Relaxed structures from a DFT study of Si2H6 adsorbed on Mo/Si-terminated tetragonal MoSi2(110)

They can include metastable forms and reference structures, such as a clean host or a free molecule. Learned potentials proposed many of the starting structures, and made any amorphous part.

A slab (H6Mo28Si58), relaxed in rev-vdW-DF2 with the first 42 atoms held:
92
Lattice="12.0174 0 0 -6.0044 10.4182 0 0 0 22.5" pbc="T T F"
Si 10.746 0.245 6
Mo 8.155 0.744 6
Si 5.564 1.243 6
Si 3.021 1.733 6
Mo 0.43 2.232 6
Si 9.857 2.732 6
Si 7.314 3.222 6
Mo 4.723 3.721 6
Si 2.132 4.22 6
Si -0.411 4.71 6
Mo -3.002 5.209 6
Si 6.424 5.708 6
Si 3.881 6.198 6
Mo 1.29 6.697 6
Si -1.301 7.197 6
Si -3.844 7.686 6
Mo 5.583 8.186 6
Si 2.992 8.685 6
Si 0.449 9.175 6
Mo -2.142 9.674 6
Si -4.733 10.173 6
Mo 0 0 8.274
Si 9.426 0.499 8.274
Si 6.884 0.989 8.274
Mo 4.293 1.488 8.274
Si 1.702 1.988 8.274
Si -0.841 2.477 8.274
Mo 8.585 2.977 8.274
Si 5.994 3.476 8.274
Si 3.451 3.966 8.274
Mo 0.86 4.465 8.274
Si -1.731 4.964 8.274
Si 7.744 5.454 8.274
Mo 5.153 5.953 8.274
Si 2.562 6.452 8.274
Si 0.019 6.942 8.274
Mo -2.572 7.441 8.274
Si 6.854 7.941 8.274
Si 4.312 8.431 8.274
Mo 1.721 8.93 8.274
Si -0.871 9.429 8.274
Si -3.413 9.919 8.274
Mo 8.161 0.747 10.512
Mo 0.425 2.234 10.509
Mo 4.719 3.702 10.534
Mo -2.998 5.228 10.534
Mo 1.296 6.696 10.509
Mo 5.577 8.184 10.512
Mo -2.142 9.674 10.536
Si 10.739 0.247 10.565
Si 5.577 1.234 10.57
Si 3.006 1.726 10.569
Si 9.858 2.74 10.569
Si 7.315 3.224 10.573
Si 2.132 4.216 10.571
Si -0.411 4.714 10.571
Si 6.423 5.706 10.573
Si 3.88 6.19 10.569
Si -1.285 7.205 10.569
Si -3.856 7.696 10.57
Si 2.999 8.683 10.565
Si 0.461 9.174 10.56
Si -4.745 10.174 10.56
Mo 8.594 3.005 12.723
Mo 0.861 4.465 12.723
Mo 5.144 5.925 12.723
Mo 1.734 8.933 12.713
Mo 6 10.416 12.713
Si 9.392 0.516 12.833
Si 6.948 0.995 12.837
Mo 4.283 1.452 12.768
Si 1.645 2.002 12.831
Si -0.813 2.47 12.823
Si 5.968 3.488 12.842
Si 3.472 3.962 12.84
Si -1.751 4.968 12.84
Si 7.77 5.443 12.842
Si 2.533 6.46 12.824
Si 0.076 6.928 12.831
Mo -2.561 7.479 12.768
Si 6.79 7.936 12.838
Si 4.346 8.415 12.833
Si -0.822 9.428 12.818
Si -3.462 9.921 12.817
H 4.375 2.041 14.448
H -2.652 6.891 14.449
Si 4.086 0.452 15.205
Si -2.336 8.475 15.205
H 5.325 0.628 16.043
H 2.95 1.032 16.007
H -1.195 7.886 15.993
H -3.567 8.305 16.057

A slab (H6Mo28Si58), relaxed in rev-vdW-DF2 with the first 42 atoms held:
92
Lattice="12.0174 0 0 -6.0044 10.4182 0 0 0 22.5" pbc="T T F"
Si 10.746 0.245 6
Mo 8.155 0.744 6
Si 5.564 1.243 6
Si 3.021 1.733 6
Mo 0.43 2.232 6
Si 9.857 2.732 6
Si 7.314 3.222 6
Mo 4.723 3.721 6
Si 2.132 4.22 6
Si -0.411 4.71 6
Mo -3.002 5.209 6
Si 6.424 5.708 6
Si 3.881 6.198 6
Mo 1.29 6.697 6
Si -1.301 7.197 6
Si -3.844 7.686 6
Mo 5.583 8.186 6
Si 2.992 8.685 6
Si 0.449 9.175 6
Mo -2.142 9.674 6
Si -4.733 10.173 6
Mo 0 0 8.274
Si 9.426 0.499 8.274
Si 6.884 0.989 8.274
Mo 4.293 1.488 8.274
Si 1.702 1.988 8.274
Si -0.841 2.477 8.274
Mo 8.585 2.977 8.274
Si 5.994 3.476 8.274
Si 3.451 3.966 8.274
Mo 0.86 4.465 8.274
Si -1.731 4.964 8.274
Si 7.744 5.454 8.274
Mo 5.153 5.953 8.274
Si 2.562 6.452 8.274
Si 0.019 6.942 8.274
Mo -2.572 7.441 8.274
Si 6.854 7.941 8.274
Si 4.312 8.431 8.274
Mo 1.721 8.93 8.274
Si -0.871 9.429 8.274
Si -3.413 9.919 8.274
Mo 8.152 0.731 10.527
Mo 0.434 2.243 10.526
Mo 4.727 3.722 10.508
Mo 9.01 5.207 10.511
Mo 5.589 8.187 10.51
Mo -2.147 9.677 10.508
Si 10.745 0.244 10.569
Si 5.563 1.242 10.565
Si 3.019 1.74 10.566
Si 9.856 2.729 10.564
Si 7.311 3.216 10.562
Si 2.146 4.224 10.559
Si -0.42 4.718 10.575
Si 6.434 5.707 10.562
Si 3.89 6.199 10.566
Mo 1.292 6.697 10.569
Si -1.307 7.196 10.573
Si -3.845 7.688 10.565
Si 3.005 8.678 10.561
Si 0.437 9.168 10.574
Si -4.73 10.178 10.565
Mo 0.008 0.017 12.716
Mo 4.285 1.496 12.716
Mo 8.574 2.949 12.712
Mo 5.179 5.957 12.712
Mo -2.574 7.441 12.715
Si 9.406 0.516 12.823
Si 6.891 1.007 12.82
Si 1.683 1.983 12.817
Si -0.833 2.449 12.824
Si 5.962 3.485 12.817
Si 3.504 3.96 12.837
Mo 0.857 4.458 12.773
Si -1.796 4.943 12.82
Si 7.776 5.439 12.832
Si 2.623 6.453 12.832
Si 6.838 7.953 12.821
Si 4.375 8.43 12.839
Mo 1.715 8.939 12.772
Si -0.924 9.463 12.811
Si -3.391 9.911 12.819
Si -0.041 6.947 13.033
H 0.834 3.874 14.475
H 1.87 9.506 14.473
Si 0.417 5.506 15.024
Si 0.882 8.152 15.024
H -0.313 8.856 15.602
H -0.922 5.268 15.659
H 1.459 5.483 16.099
H 1.827 7.848 16.147

A slab (H6Mo28Si58), relaxed in rev-vdW-DF2 with the first 42 atoms held:
92
Lattice="12.0174 0 0 -6.0044 10.4182 0 0 0 22.5" pbc="T T F"
Si 10.746 0.245 6
Mo 8.155 0.744 6
Si 5.564 1.243 6
Si 3.021 1.733 6
Mo 0.43 2.232 6
Si 9.857 2.732 6
Si 7.314 3.222 6
Mo 4.723 3.721 6
Si 2.132 4.22 6
Si -0.411 4.71 6
Mo -3.002 5.209 6
Si 6.424 5.708 6
Si 3.881 6.198 6
Mo 1.29 6.697 6
Si -1.301 7.197 6
Si -3.844 7.686 6
Mo 5.583 8.186 6
Si 2.992 8.685 6
Si 0.449 9.175 6
Mo -2.142 9.674 6
Si -4.733 10.173 6
Mo 0 0 8.274
Si 9.426 0.499 8.274
Si 6.884 0.989 8.274
Mo 4.293 1.488 8.274
Si 1.702 1.988 8.274
Si -0.841 2.477 8.274
Mo 8.585 2.977 8.274
Si 5.994 3.476 8.274
Si 3.451 3.966 8.274
Mo 0.86 4.465 8.274
Si -1.731 4.964 8.274
Si 7.744 5.454 8.274
Mo 5.153 5.953 8.274
Si 2.562 6.452 8.274
Si 0.019 6.942 8.274
Mo -2.572 7.441 8.274
Si 6.854 7.941 8.274
Si 4.312 8.431 8.274
Mo 1.721 8.93 8.274
Si -0.871 9.429 8.274
Si -3.413 9.919 8.274
Mo 8.17 0.753 10.535
Si 3.011 1.736 10.549
Mo 0.431 2.232 10.516
Mo 4.71 3.704 10.537
Mo 9.01 5.194 10.53
Mo 1.292 6.697 10.507
Mo 5.589 8.187 10.506
Mo -2.134 9.691 10.535
Si 10.75 0.242 10.566
Si 5.584 1.242 10.566
Si 9.863 2.726 10.563
Si 7.301 3.221 10.555
Si 2.129 4.224 10.577
Si -0.413 4.711 10.566
Si 6.426 5.71 10.575
Si 3.878 6.203 10.563
Si -1.298 7.197 10.56
Si -3.841 7.683 10.562
Si 2.994 8.682 10.565
Si 0.459 9.185 10.574
Si -4.728 10.169 10.567
Mo 0.848 4.472 12.722
Mo 5.142 5.972 12.715
Mo -2.57 7.43 12.71
Mo 1.723 8.938 12.72
Mo -5.985 10.412 12.715
Si 9.443 0.467 12.826
Mo 4.291 1.494 12.795
Si 1.678 1.99 12.822
Si -0.804 2.469 12.827
Mo 8.583 2.965 12.774
Si 5.962 3.52 12.808
Si -1.755 4.968 12.816
Si 2.534 6.46 12.814
Si 0.049 6.946 12.811
Si 6.833 7.931 12.813
Si 4.339 8.441 12.804
Si -0.9 9.384 12.828
Si -3.396 9.891 12.828
Si 3.46 3.99 12.852
Si 7.767 5.471 12.861
Si 6.886 0.952 13.04
H 3.73 1.345 14.505
H 9.12 3.144 14.487
Si 5.357 1.126 15.093
Si 7.853 2.072 15.055
H -0.642 10.149 15.647
H 8.683 1.116 15.854
H 7.29 3.11 15.986
H 5.096 2.052 16.244

A slab (H6Mo28Si58), relaxed in rev-vdW-DF2 with the first 42 atoms held:
92
Lattice="12.0174 0 0 -6.0044 10.4182 0 0 0 22.5" pbc="T T F"
Si 10.746 0.245 6
Mo 8.155 0.744 6
Si 5.564 1.243 6
Si 3.021 1.733 6
Mo 0.43 2.232 6
Si 9.857 2.732 6
Si 7.314 3.222 6
Mo 4.723 3.721 6
Si 2.132 4.22 6
Si -0.411 4.71 6
Mo -3.002 5.209 6
Si 6.424 5.708 6
Si 3.881 6.198 6
Mo 1.29 6.697 6
Si -1.301 7.197 6
Si -3.844 7.686 6
Mo 5.583 8.186 6
Si 2.992 8.685 6
Si 0.449 9.175 6
Mo -2.142 9.674 6
Si -4.733 10.173 6
Mo 0 0 8.274
Si 9.426 0.499 8.274
Si 6.884 0.989 8.274
Mo 4.293 1.488 8.274
Si 1.702 1.988 8.274
Si -0.841 2.477 8.274
Mo 8.585 2.977 8.274
Si 5.994 3.476 8.274
Si 3.451 3.966 8.274
Mo 0.86 4.465 8.274
Si -1.731 4.964 8.274
Si 7.744 5.454 8.274
Mo 5.153 5.953 8.274
Si 2.562 6.452 8.274
Si 0.019 6.942 8.274
Mo -2.572 7.441 8.274
Si 6.854 7.941 8.274
Si 4.312 8.431 8.274
Mo 1.721 8.93 8.274
Si -0.871 9.429 8.274
Si -3.413 9.919 8.274
Si 10.737 0.246 10.549
Mo 8.156 0.747 10.511
Mo 0.429 2.214 10.531
Mo 4.723 3.718 10.511
Mo -2.999 5.221 10.53
Mo 1.296 6.698 10.512
Mo 5.581 8.204 10.534
Mo -2.133 9.661 10.534
Si 5.566 1.246 10.569
Si 3.025 1.722 10.573
Si 9.857 2.733 10.566
Si 7.311 3.223 10.57
Si 2.132 4.216 10.566
Si -0.411 4.713 10.564
Si 6.425 5.705 10.573
Si 3.879 6.195 10.563
Si -1.292 7.2 10.563
Si -3.855 7.692 10.555
Si 2.995 8.685 10.572
Si 0.452 9.175 10.565
Si -4.713 10.165 10.565
Mo 4.286 1.486 12.719
Mo 8.594 2.975 12.715
Mo 0.849 4.469 12.716
Mo 5.142 5.934 12.711
Mo 1.73 8.937 12.713
Si 9.406 0.5 12.811
Si 6.911 0.988 12.824
Si 1.688 2.039 12.821
Si -0.829 2.487 12.818
Si 5.965 3.477 12.823
Si 3.469 3.956 12.814
Si -1.748 4.972 12.82
Si 2.54 6.465 12.822
Si 0.058 6.942 12.818
Mo -2.566 7.452 12.776
Si 6.812 7.906 12.811
Si -0.843 9.471 12.824
Mo 6.012 10.412 12.793
Si 7.76 5.424 12.85
Si 4.318 8.396 12.857
Si -3.398 9.949 13.028
H 11.551 0.349 14.501
H -2.115 7.103 14.487
Si -2.914 8.562 15.054
Si -4.876 10.355 15.092
H 1.654 1.233 15.64
H -1.787 9.153 15.843
H -3.808 7.801 15.993
H -5.475 9.603 16.244

A slab (H6Mo28Si58), relaxed in rev-vdW-DF2 with the first 42 atoms held:
92
Lattice="12.0174 0 0 -6.0044 10.4182 0 0 0 22.5" pbc="T T F"
Si 10.746 0.245 6
Mo 8.155 0.744 6
Si 5.564 1.243 6
Si 3.021 1.733 6
Mo 0.43 2.232 6
Si 9.857 2.732 6
Si 7.314 3.222 6
Mo 4.723 3.721 6
Si 2.132 4.22 6
Si -0.411 4.71 6
Mo -3.002 5.209 6
Si 6.424 5.708 6
Si 3.881 6.198 6
Mo 1.29 6.697 6
Si -1.301 7.197 6
Si -3.844 7.686 6
Mo 5.583 8.186 6
Si 2.992 8.685 6
Si 0.449 9.175 6
Mo -2.142 9.674 6
Si -4.733 10.173 6
Mo 0 0 8.274
Si 9.426 0.499 8.274
Si 6.884 0.989 8.274
Mo 4.293 1.488 8.274
Si 1.702 1.988 8.274
Si -0.841 2.477 8.274
Mo 8.585 2.977 8.274
Si 5.994 3.476 8.274
Si 3.451 3.966 8.274
Mo 0.86 4.465 8.274
Si -1.731 4.964 8.274
Si 7.744 5.454 8.274
Mo 5.153 5.953 8.274
Si 2.562 6.452 8.274
Si 0.019 6.942 8.274
Mo -2.572 7.441 8.274
Si 6.854 7.941 8.274
Si 4.312 8.431 8.274
Mo 1.721 8.93 8.274
Si -0.871 9.429 8.274
Si -3.413 9.919 8.274
Mo 8.157 0.744 10.507
Mo 0.436 2.233 10.506
Mo 4.731 3.739 10.535
Mo -2.987 5.218 10.536
Si 3.871 6.201 10.549
Mo 1.292 6.697 10.516
Mo 5.571 8.169 10.537
Mo -2.147 9.658 10.53
Si 10.743 0.25 10.563
Si 5.567 1.244 10.56
Si 3.024 1.73 10.562
Si 9.859 2.729 10.565
Si 7.323 3.232 10.574
Si 2.137 4.216 10.567
Si -0.408 4.707 10.566
Si 6.444 5.708 10.566
Si -1.295 7.191 10.563
Si -3.857 7.686 10.555
Si 2.989 8.689 10.577
Si 0.447 9.176 10.566
Si -4.731 10.174 10.575
Mo -0.011 0.018 12.715
Mo 4.295 1.477 12.71
Mo 8.588 2.985 12.719
Mo 0.879 4.458 12.715
Mo 1.709 8.937 12.722
Si 9.399 0.507 12.814
Si 6.914 0.993 12.811
Si 1.68 1.978 12.813
Si -0.814 2.487 12.804
Si 5.964 3.43 12.828
Si 3.468 3.937 12.829
Si -1.714 4.932 12.826
Mo 5.151 5.959 12.795
Si 2.538 6.455 12.821
Si 0.057 6.934 12.826
Mo -2.574 7.43 12.774
Si 6.822 7.985 12.809
Si -0.895 9.432 12.816
Si 4.32 8.456 12.851
Si -3.39 9.936 12.861
Si 7.746 5.418 13.04
H 4.589 5.813 14.506
H -2.037 7.607 14.487
Si 6.217 5.581 15.092
Si -3.306 6.536 15.052
H 6.222 4.183 15.639
H -2.478 5.582 15.857
H -3.88 7.571 15.978
H 5.958 6.503 16.248
